Relaxed structures from a DFT study of one Zr atom on free-standing pristine monolayer 1T-PtSe2

They can include metastable forms and reference structures, such as a clean host or a free molecule. Learned potentials proposed many of the starting structures, and made any amorphous part.

A slab (16 Pt, 32 Se and 1 Zr atoms), relaxed in r2SCAN+rVV10:
49
Lattice="14.737 0 0 -7.3685 12.7626 0 0 0 17" pbc="T T F"
Se 0.981 2.697 6.443
Se 4.63 2.667 6.423
Se 8.294 2.669 6.417
Se 11.965 2.685 6.426
Se 2.779 5.872 6.423
Se 6.465 5.863 6.388
Se 10.086 5.927 6.383
Se 4.614 9.044 6.418
Se 8.331 8.967 6.383
Se 6.463 12.215 6.427
Se -0.895 5.852 6.456
Se -2.742 9.056 6.464
Se 0.933 9.061 6.455
Se -0.9 12.237 6.455
Se 2.79 12.25 6.463
Se -4.594 12.258 6.456
Pt -0.91 1.606 7.71
Pt 4.622 4.799 7.733
Pt 8.301 4.804 7.729
Pt 11.954 4.804 7.731
Pt 6.466 7.983 7.729
Pt 8.293 11.146 7.731
Pt 2.803 1.638 7.78
Pt 6.465 1.609 7.766
Pt 10.128 1.642 7.769
Pt 0.975 4.805 7.78
Pt -4.584 7.992 7.781
Pt -0.902 7.988 7.783
Pt 2.781 7.99 7.766
Pt 4.641 11.146 7.769
Pt -2.747 11.183 7.782
Pt 0.941 11.182 7.785
Se 4.632 0.552 9.105
Se 8.301 0.556 9.104
Se 2.794 3.744 9.12
Se 6.465 3.751 9.066
Se 10.137 3.766 9.074
Se -2.75 6.911 9.094
Se 0.949 6.932 9.105
Se 4.635 6.919 9.066
Se 8.289 6.916 9.067
Se -4.604 10.121 9.094
Se -0.903 10.117 9.112
Se 2.787 10.107 9.104
Se 6.485 10.091 9.074
Se 11.988 0.544 9.195
Se 0.948 0.59 9.223
Se -0.86 3.724 9.223
Zr -0.899 1.612 10.617

A slab (16 Pt, 32 Se and 1 Zr atoms, net moment 2 μB), relaxed in r2SCAN+rVV10:
49
Lattice="14.737 0 0 -7.3685 12.7626 0 0 0 17" pbc="T T F"
Se 11.709 2.784 6.364
Se 8.263 8.752 6.364
Se 8.246 2.633 6.531
Se 6.401 5.828 6.531
Se 10.1 5.833 6.52
Se 4.57 9.036 6.549
Se 2.74 12.205 6.548
Se 6.427 12.221 6.531
Se -0.939 5.821 6.587
Se 2.716 5.823 6.599
Se -2.798 9.042 6.586
Se 0.887 9.023 6.566
Se -0.97 12.206 6.598
Se 4.468 2.582 6.675
Se 0.962 2.577 6.791
Se -4.658 12.311 6.79
Pt 10.064 1.605 7.836
Pt 13.698 1.652 7.801
Pt 8.245 4.763 7.839
Pt 6.42 7.916 7.836
Pt 8.277 11.041 7.801
Pt 6.418 1.572 7.909
Pt 4.569 4.775 7.909
Pt 11.92 4.779 7.865
Pt 10.097 7.937 7.865
Pt -0.95 7.962 7.903
Pt 2.732 7.965 7.893
Pt 0.894 11.149 7.892
Pt 4.569 11.148 7.887
Pt 0.895 4.777 7.962
Pt -2.786 11.152 7.961
Pt 2.776 1.605 8.243
Se 8.266 0.517 9.218
Se -1.001 3.693 9.213
Se 6.426 3.712 9.217
Se 10.079 3.713 9.167
Se -2.79 6.9 9.235
Se 0.892 6.923 9.237
Se 4.579 6.904 9.218
Se 8.253 6.875 9.168
Se -4.673 10.053 9.213
Se -0.929 10.077 9.236
Se 2.738 10.092 9.213
Se 11.914 0.51 9.264
Se 6.396 10.067 9.264
Se 4.715 0.479 9.361
Se 2.77 3.847 9.361
Zr 7.295 12.723 9.432
Se 1.774 1.027 10.636

A slab (16 Pt, 32 Se and 1 Zr atoms), relaxed in r2SCAN+rVV10:
49
Lattice="14.737 0 0 -7.3685 12.7626 0 0 0 17" pbc="T T F"
Se 0.943 2.679 6.426
Se 4.69 2.684 6.385
Se 8.202 2.683 6.385
Se 11.948 2.679 6.426
Se 6.446 5.85 6.391
Se 2.765 5.864 6.419
Se 10.126 5.864 6.419
Se 4.594 9.037 6.423
Se 8.297 9.037 6.423
Se 6.445 12.183 6.44
Se -0.923 5.841 6.463
Se -2.757 9.043 6.457
Se 0.911 9.044 6.457
Se -4.621 12.231 6.456
Se -0.923 12.23 6.465
Se 2.775 12.231 6.456
Pt -0.924 1.605 7.708
Pt 2.784 1.628 7.731
Pt 10.108 1.628 7.732
Pt 4.61 4.791 7.731
Pt 8.281 4.791 7.731
Pt 6.445 7.979 7.734
Pt 6.445 1.593 7.782
Pt 0.958 4.79 7.769
Pt 11.933 4.79 7.769
Pt -4.607 7.979 7.767
Pt -0.923 7.976 7.787
Pt 2.761 7.979 7.767
Pt 4.617 11.135 7.778
Pt 8.274 11.135 7.778
Pt -2.768 11.17 7.783
Pt 0.922 11.17 7.783
Se 4.592 0.546 9.095
Se 8.299 0.546 9.095
Se 2.792 3.721 9.075
Se 6.446 3.744 9.07
Se 10.099 3.721 9.075
Se -2.778 6.914 9.105
Se 0.932 6.914 9.105
Se 4.615 6.909 9.069
Se 8.276 6.909 9.068
Se -4.609 10.094 9.106
Se -0.923 10.107 9.114
Se 2.763 10.094 9.106
Se 6.445 10.091 9.118
Se 0.885 0.502 9.221
Se 12.003 0.502 9.221
Se -0.923 3.728 9.197
Zr 13.813 1.588 10.615

A slab (16 Pt, 32 Se and 1 Zr atoms, net moment 2 μB), relaxed in r2SCAN+rVV10:
49
Lattice="14.737 0 0 -7.3685 12.7626 0 0 0 17" pbc="T T F"
Se 4.841 2.783 6.363
Se 11.734 2.782 6.364
Se 0.918 2.638 6.532
Se 8.288 2.651 6.519
Se 2.748 5.838 6.55
Se 6.443 5.857 6.531
Se 10.133 5.857 6.531
Se -0.91 5.838 6.551
Se 0.919 9.034 6.566
Se -2.766 9.051 6.599
Se 4.605 9.05 6.598
Se -0.941 12.217 6.586
Se 2.778 12.216 6.585
Se 8.287 9.154 6.675
Se -4.701 12.193 6.789
Se 6.539 12.193 6.79
Pt 2.866 1.626 7.8
Pt 13.708 1.625 7.802
Pt 4.644 4.797 7.836
Pt 8.288 4.792 7.839
Pt 11.932 4.796 7.837
Pt 6.464 1.601 7.864
Pt 10.11 1.601 7.864
Pt 0.919 4.784 7.889
Pt -4.6 7.97 7.909
Pt -0.919 7.965 7.893
Pt 2.757 7.965 7.893
Pt 6.438 7.97 7.909
Pt 0.919 11.156 7.902
Pt -2.762 11.151 7.961
Pt 4.599 11.151 7.961
Pt 8.287 11.107 8.242
Se 8.287 0.518 9.234
Se 4.616 0.573 9.212
Se 11.958 0.572 9.213
Se 6.462 3.729 9.167
Se 10.113 3.729 9.167
Se -2.762 6.897 9.219
Se 0.919 6.898 9.215
Se 4.6 6.897 9.218
Se 8.288 6.893 9.217
Se -0.902 10.081 9.237
Se 2.74 10.081 9.236
Se -0.932 3.742 9.267
Se 2.772 3.741 9.264
Zr 0.92 1.636 9.432
Se -4.505 9.992 9.361
Se 6.343 9.993 9.36
Se -6.449 12.266 10.637

A slab (16 Pt, 32 Se and 1 Zr atoms, net moment 2 μB), relaxed in r2SCAN+rVV10:
49
Lattice="14.737 0 0 -7.3685 12.7626 0 0 0 17" pbc="T T F"
Pt 2.761 2.314 6.727
Se 0.468 2.847 7.009
Se 5.054 2.848 7.009
Se -4.608 11.989 7.195
Se 2.761 5.807 7.321
Se -0.945 5.879 7.344
Se 6.468 5.879 7.344
Se 10.129 5.864 7.338
Se 8.303 2.629 7.355
Se 11.956 2.629 7.356
Se 0.912 9.023 7.374
Se 4.61 9.023 7.374
Se -2.764 9.071 7.405
Se 8.286 9.071 7.405
Se -0.923 12.193 7.383
Se 2.761 12.204 7.386
Se 6.444 12.193 7.384
Pt 0.885 4.766 8.618
Pt 4.637 4.766 8.617
Pt 6.485 1.576 8.667
Pt 10.13 1.573 8.706
Pt 13.774 1.576 8.668
Pt 8.297 4.779 8.663
Pt 11.962 4.779 8.663
Pt 2.761 7.942 8.674
Pt -0.928 7.969 8.706
Pt 6.45 7.969 8.706
Pt 10.129 7.972 8.701
Pt 0.922 11.141 8.712
Pt 4.6 11.141 8.712
Pt -2.761 11.155 8.744
Pt 8.283 11.154 8.745
Zr 2.759 1.165 8.963
Se 8.294 0.51 10.04
Se 11.965 0.51 10.041
Se -0.934 3.714 9.974
Se 2.761 3.73 9.977
Se 6.456 3.714 9.973
Se 10.13 3.714 10.004
Se -2.772 6.888 10.012
Se 0.936 6.867 10.002
Se 4.586 6.867 10.002
Se 8.294 6.888 10.012
Se 2.761 10.064 10.031
Se -4.607 10.079 10.07
Se -0.909 10.085 10.061
Se 6.43 10.085 10.061
Se 0.658 0.437 10.273
Se 4.863 0.438 10.271

A slab (16 Pt, 32 Se and 1 Zr atoms, net moment 2 μB), relaxed in r2SCAN+rVV10:
49
Lattice="14.737 0 0 -7.3685 12.7626 0 0 0 17" pbc="T T F"
Se 0.703 2.839 6.727
Se -4.559 11.961 6.733
Se 11.946 2.663 6.94
Se 8.278 9.019 6.941
Se 6.423 12.219 6.932
Se 4.61 2.663 7.026
Se 8.238 2.652 7
Se -0.946 5.846 6.961
Se 6.413 5.812 7
Se 10.094 5.831 6.97
Se 2.747 5.855 7.028
Se -2.782 9.025 6.962
Se 0.911 9.037 6.998
Se 4.577 9.034 6.989
Se -0.927 12.218 7.029
Se 2.741 12.213 6.989
Zr 2.384 1.384 8.037
Pt 10.124 1.588 8.296
Pt 13.799 1.594 8.257
Pt 0.881 4.811 8.334
Pt 8.257 4.77 8.327
Pt 11.946 4.777 8.289
Pt -0.943 7.966 8.297
Pt 2.749 7.982 8.339
Pt 6.435 7.978 8.296
Pt 10.107 7.961 8.29
Pt -2.763 11.124 8.336
Pt 0.917 11.156 8.339
Pt 4.598 11.166 8.301
Pt 8.277 11.158 8.258
Pt 6.445 1.557 8.385
Pt 4.568 4.806 8.384
Se 11.996 0.549 9.596
Se -0.958 3.705 9.618
Se 10.117 3.709 9.628
Se -2.79 6.9 9.616
Se 0.884 6.912 9.647
Se 8.268 6.911 9.628
Se -4.641 10.085 9.619
Se -0.942 10.075 9.647
Se 6.471 10.118 9.597
Se 8.324 0.528 9.659
Se 6.408 3.703 9.681
Se 4.617 6.948 9.658
Se 2.772 10.111 9.664
Se 0.709 0.413 9.806
Se 4.992 0.236 9.995
Se 2.697 4.207 9.993
Pt 3.383 1.955 10.273

A slab (16 Pt, 32 Se and 1 Zr atoms, net moment 2 μB), relaxed in r2SCAN+rVV10:
49
Lattice="14.737 0 0 -7.3685 12.7626 0 0 0 17" pbc="T T F"
Pt -5.829 10.811 6.728
Se 8.223 8.557 7.009
Se -4.219 12.53 7.007
Se 6.237 12.353 7.194
Se 8.298 2.653 7.337
Se 10.142 5.817 7.343
Se -2.803 9.063 7.321
Se -0.887 12.237 7.343
Se 11.997 2.647 7.404
Se 0.886 2.68 7.381
Se 4.585 2.69 7.354
Se -0.942 5.854 7.373
Se 2.736 5.865 7.385
Se 6.411 5.852 7.355
Se 0.907 9.055 7.373
Se 4.569 9.06 7.382
Se 2.786 12.216 7.403
Pt 10.094 7.958 8.617
Pt -2.766 11.209 8.616
Pt 2.764 1.642 8.666
Pt 6.443 1.609 8.662
Pt 10.124 1.599 8.7
Pt 13.804 1.607 8.742
Pt 0.896 4.804 8.71
Pt 4.583 4.799 8.704
Pt 8.275 4.782 8.662
Pt 11.962 4.787 8.704
Pt -0.954 7.995 8.674
Pt 2.736 7.989 8.711
Pt 6.408 7.953 8.667
Pt 0.915 11.177 8.704
Pt 4.59 11.172 8.743
Zr 7.915 11.388 8.964
Se 4.6 0.547 9.972
Se 8.268 0.551 10.011
Se 2.745 3.74 10.039
Se 6.437 3.728 10.003
Se 10.104 3.731 10.011
Se 0.884 6.934 10.03
Se 4.58 6.92 10.04
Se 8.274 6.91 9.973
Se -2.798 6.952 10.001
Se -4.602 10.101 9.975
Se -0.973 10.113 10
Se 11.949 0.546 10.068
Se -0.933 3.746 10.059
Se 2.738 10.103 10.059
Se 0.966 0.809 10.272
Se 6.235 9.928 10.269

A slab (16 Pt, 32 Se and 1 Zr atoms, net moment 2 μB), relaxed in r2SCAN+rVV10:
49
Lattice="14.737 0 0 -7.3685 12.7626 0 0 0 17" pbc="T T F"
Se 4.841 2.756 6.308
Se 8.323 8.787 6.309
Se 1.115 2.764 6.413
Se 2.805 5.824 6.42
Se 6.55 5.789 6.41
Se 4.649 9.017 6.42
Se 6.453 12.009 6.412
Se -2.743 9.043 6.504
Se 0.931 9.035 6.478
Se -4.601 12.229 6.51
Se -0.913 12.212 6.503
Se 8.39 2.64 6.559
Se -0.928 5.846 6.579
Se 10.198 5.772 6.559
Se 2.763 12.238 6.58
Se 12.13 2.569 7.027
Pt 4.662 4.775 7.747
Pt 6.486 7.932 7.747
Pt 6.46 1.593 7.8
Pt 2.928 1.658 7.781
Pt 0.991 4.834 7.832
Pt -4.597 7.967 7.8
Pt -0.903 7.995 7.847
Pt 2.795 7.958 7.756
Pt 8.318 10.993 7.781
Pt 0.914 11.142 7.847
Pt 4.6 11.082 7.833
Pt -2.756 11.163 7.846
Pt 8.33 4.762 7.857
Pt 10.083 1.521 8.026
Pt -2.724 4.865 8.027
Zr 0.425 0.817 8.134
Se 2.861 3.735 9.118
Se 6.456 3.713 9.136
Se 0.982 6.949 9.141
Se 4.637 6.895 9.078
Se 8.302 6.91 9.136
Se 2.762 10.033 9.142
Se 6.486 10.012 9.118
Se 4.604 0.538 9.156
Se 8.18 0.473 9.222
Pt 13.176 1.966 9.213
Se -2.767 7.037 9.222
Se -4.612 10.102 9.156
Se -0.927 10.107 9.171
Se 10.105 3.737 9.318
Se 11.628 0.162 9.473
Se -0.774 4.209 9.473
Se 0.195 0.949 10.692

A slab (16 Pt, 32 Se and 1 Zr atoms), relaxed in r2SCAN+rVV10:
49
Lattice="14.737 0 0 -7.3685 12.7626 0 0 0 17" pbc="T T F"
Se 0.871 2.688 6.445
Se 4.621 2.675 6.429
Se 8.293 2.661 6.417
Se 11.957 2.657 6.423
Se -0.928 5.864 6.423
Se 6.502 5.919 6.382
Se 10.122 5.855 6.388
Se -2.763 9.036 6.417
Se 8.257 8.957 6.381
Se -4.612 12.208 6.429
Se 2.745 5.843 6.457
Se 4.592 9.047 6.463
Se 0.916 9.052 6.455
Se -0.941 12.242 6.464
Se 2.75 12.229 6.455
Se 6.444 12.25 6.457
Pt 2.759 1.598 7.714
Pt 4.634 4.796 7.731
Pt 8.286 4.795 7.729
Pt 11.965 4.791 7.733
Pt 10.121 7.975 7.729
Pt 8.295 11.137 7.731
Pt 6.459 1.634 7.77
Pt 10.122 1.6 7.766
Pt 13.784 1.63 7.781
Pt 0.875 4.796 7.781
Pt -0.931 7.982 7.766
Pt 2.752 7.979 7.782
Pt 6.434 7.984 7.78
Pt -2.791 11.137 7.77
Pt 0.909 11.174 7.786
Pt 4.597 11.175 7.782
Se 8.285 0.549 9.104
Se 11.954 0.543 9.105
Se -0.944 3.735 9.12
Se 10.122 3.742 9.066
Se 6.451 3.758 9.074
Se -2.785 6.911 9.066
Se 0.901 6.924 9.105
Se 4.601 6.903 9.093
Se 8.297 6.908 9.067
Se -4.635 10.082 9.074
Se -0.938 10.098 9.104
Se 2.754 10.108 9.112
Se 6.453 10.111 9.093
Se 4.598 0.536 9.2
Se 0.898 0.581 9.226
Se 2.709 3.718 9.226
Zr 2.747 1.605 10.619

A slab (16 Pt, 32 Se and 1 Zr atoms), relaxed in r2SCAN+rVV10:
49
Lattice="14.737 0 0 -7.3685 12.7626 0 0 0 17" pbc="T T F"
Pt 2.752 2.299 6.728
Se 0.459 2.834 7.009
Se 5.045 2.834 7.009
Se -4.617 11.977 7.197
Se 2.752 5.793 7.322
Se -0.955 5.866 7.344
Se 6.458 5.866 7.344
Se 10.12 5.85 7.338
Se 8.294 2.616 7.355
Se 11.946 2.616 7.355
Se 0.903 9.01 7.374
Se 4.601 9.01 7.374
Se -2.773 9.057 7.406
Se 8.276 9.057 7.406
Se -0.932 12.18 7.383
Se 2.752 12.19 7.387
Se 6.435 12.179 7.383
Pt 0.875 4.753 8.618
Pt 4.628 4.753 8.618
Pt 6.476 1.563 8.667
Pt 10.12 1.56 8.705
Pt 13.764 1.563 8.667
Pt 8.288 4.766 8.663
Pt 11.953 4.766 8.663
Pt 2.752 7.929 8.675
Pt -0.938 7.956 8.706
Pt 6.441 7.956 8.706
Pt 10.12 7.958 8.701
Pt -2.77 11.141 8.745
Pt 0.913 11.127 8.713
Pt 4.59 11.127 8.712
Pt 8.273 11.141 8.745
Zr 2.752 1.153 8.965
Se 8.285 0.497 10.041
Se 11.956 0.497 10.041
Se -0.943 3.7 9.974
Se 2.752 3.719 9.978
Se 6.447 3.7 9.974
Se 10.12 3.701 10.004
Se -2.781 6.874 10.013
Se 0.927 6.854 10.003
Se 4.577 6.854 10.003
Se 8.285 6.874 10.013
Se 2.752 10.051 10.032
Se -4.617 10.066 10.071
Se -0.918 10.072 10.062
Se 6.421 10.072 10.062
Se 0.649 0.425 10.271
Se 4.855 0.424 10.272

A slab (16 Pt, 32 Se and 1 Zr atoms, net moment 2 μB), relaxed in r2SCAN+rVV10:
49
Lattice="14.737 0 0 -7.3685 12.7626 0 0 0 17" pbc="T T F"
Se 1.163 2.833 6.729
Se 6.428 11.951 6.728
Se 4.659 2.658 6.941
Se 8.328 9.013 6.94
Se -4.554 12.214 6.931
Se 8.368 2.646 7.001
Se 11.995 2.66 7.024
Se -0.879 5.85 7.028
Se 2.815 5.84 6.961
Se 6.511 5.825 6.971
Se 10.192 5.807 7
Se -2.708 9.028 6.99
Se 0.958 9.031 6.998
Se 4.65 9.018 6.961
Se -0.873 12.208 6.99
Se 2.795 12.213 7.028
Zr -0.52 1.375 8.034
Pt 2.806 1.588 8.256
Pt 6.481 1.583 8.296
Pt 0.987 4.806 8.334
Pt 4.659 4.771 8.29
Pt 8.349 4.764 8.327
Pt -4.567 7.973 8.296
Pt -0.881 7.977 8.339
Pt 2.812 7.961 8.297
Pt 6.498 7.956 8.29
Pt 4.631 11.118 8.334
Pt -6.409 11.152 8.256
Pt -2.729 11.16 8.301
Pt 0.952 11.151 8.339
Pt 10.161 1.551 8.384
Pt -2.7 4.801 8.384
Se 4.609 0.544 9.597
Se 2.826 3.699 9.618
Se 6.488 3.704 9.628
Se 0.984 6.907 9.647
Se 4.658 6.895 9.616
Se 8.337 6.906 9.628
Se -4.603 10.113 9.596
Se 2.811 10.071 9.647
Se 6.509 10.08 9.618
Se 8.283 0.522 9.659
Se 10.198 3.696 9.681
Se -2.748 6.943 9.658
Se -0.904 10.106 9.664
Se 1.157 0.408 9.804
Se 11.615 0.231 9.993
Se -0.829 4.201 9.992
Pt 13.227 1.947 10.272

A slab (16 Pt and 32 Se atoms), relaxed in r2SCAN+rVV10:
48
Lattice="14.737 0 0 -7.3685 12.7626 0 0 0 17" pbc="T T F"
Pt 2.761 1.606 7.046
Se 0.713 2.771 6.985
Se 4.81 2.771 6.984
Se -4.608 12.013 6.995
Se 8.277 2.668 7.202
Se 11.982 2.668 7.202
Se -0.928 5.836 7.197
Se 2.761 5.833 7.201
Se 6.45 5.836 7.197
Se 10.129 5.85 7.229
Se -2.782 9.049 7.2
Se 0.92 9.041 7.218
Se 4.601 9.041 7.219
Se 8.303 9.049 7.2
Se -0.938 12.239 7.208
Se 2.761 12.229 7.222
Se 6.459 12.239 7.209
Pt -0.89 1.594 8.546
Pt 6.413 1.595 8.545
Pt 10.13 1.593 8.54
Pt -2.759 4.783 8.547
Pt 0.936 4.756 8.537
Pt 4.587 4.756 8.537
Pt 8.281 4.783 8.547
Pt -4.607 7.985 8.548
Pt -0.922 7.978 8.536
Pt 2.761 7.963 8.539
Pt 6.444 7.978 8.536
Pt -6.434 11.198 8.547
Pt -2.782 11.198 8.546
Pt 0.909 11.172 8.542
Pt 4.613 11.172 8.543
Se 8.265 0.534 9.87
Se 11.994 0.534 9.871
Se -0.905 3.714 9.87
Se 6.427 3.714 9.869
Se 10.13 3.716 9.866
Se -2.759 6.917 9.864
Se 0.927 6.887 9.863
Se 4.595 6.887 9.863
Se 8.281 6.917 9.864
Se -4.607 10.123 9.873
Se -0.937 10.119 9.867
Se 2.761 10.101 9.868
Se 6.459 10.119 9.868
Se 0.675 0.392 10.016
Se 4.846 0.393 10.014
Se 2.761 4.001 10.006
